Relaxed crystal structures

Hf7Cu10 (Cmce), relaxed in r2SCAN:
{"group": "Cmce", "cell": {"a": 12.533, "b": 9.192, "c": 9.231}, "sites": [["Hf", "4a", 0, 0, 0], ["Hf", "8d", 0.3111, 0, 0], ["Hf", "8e", 0.25, 0.2374, 0.25], ["Hf", "8f", 0, 0.1885, 0.3085], ["Cu", "8f", 0, 0.1066, 0.6023], ["Cu", "16g", 0.1456, 0.0164, 0.7952], ["Cu", "16g", 0.1465, 0.2037, 0.0066]]}

HfPdCu (I4mm), relaxed in r2SCAN:
{"group": "I4mm", "cell": {"a": 3.378, "c": 8.362}, "sites": [["Hf", "2a", 0, 0, 0], ["Pd", "2a", 0, 0, 0.3327], ["Cu", "2a", 0, 0, 0.6668]]}

Hf2Cu2In (P42/mnm), relaxed in r2SCAN:
{"group": "P4_2/mnm", "cell": {"a": 7.169, "c": 6.73}, "sites": [["Hf", "4f", 0.151, 0.151, 0], ["Hf", "4g", 0.307, 0.693, 0], ["Cu", "8j", 0.3772, 0.3772, 0.2032], ["In", "4d", 0, 0.5, 0.25]]}

Hf3OsCu2 (P-3m1), relaxed in r2SCAN:
{"group": "P-3m1", "cell": {"a": 4.564, "c": 5.616}, "sites": [["Hf", "1a", 0, 0, 0], ["Hf", "2d", "1/3", "2/3", 0.3337], ["Os", "1b", 0, 0, 0.5], ["Cu", "2d", "1/3", "2/3", 0.838]]}

Hf3OsCu2 (P4/mmm), relaxed in r2SCAN:
{"group": "P4/mmm", "cell": {"a": 3.234, "c": 9.676}, "sites": [["Os", "1a", 0, 0, 0], ["Cu", "2g", 0, 0, 0.3318], ["Hf", "2h", 0.5, 0.5, 0.1676], ["Hf", "1d", 0.5, 0.5, 0.5]]}

Hf3OsCu2 (P-3m1), relaxed in PBEsol:
{"group": "P-3m1", "cell": {"a": 4.534, "c": 5.578}, "sites": [["Hf", "1a", 0, 0, 0], ["Hf", "2d", "1/3", "2/3", 0.3342], ["Os", "1b", 0, 0, 0.5], ["Cu", "2d", "1/3", "2/3", 0.8402]]}
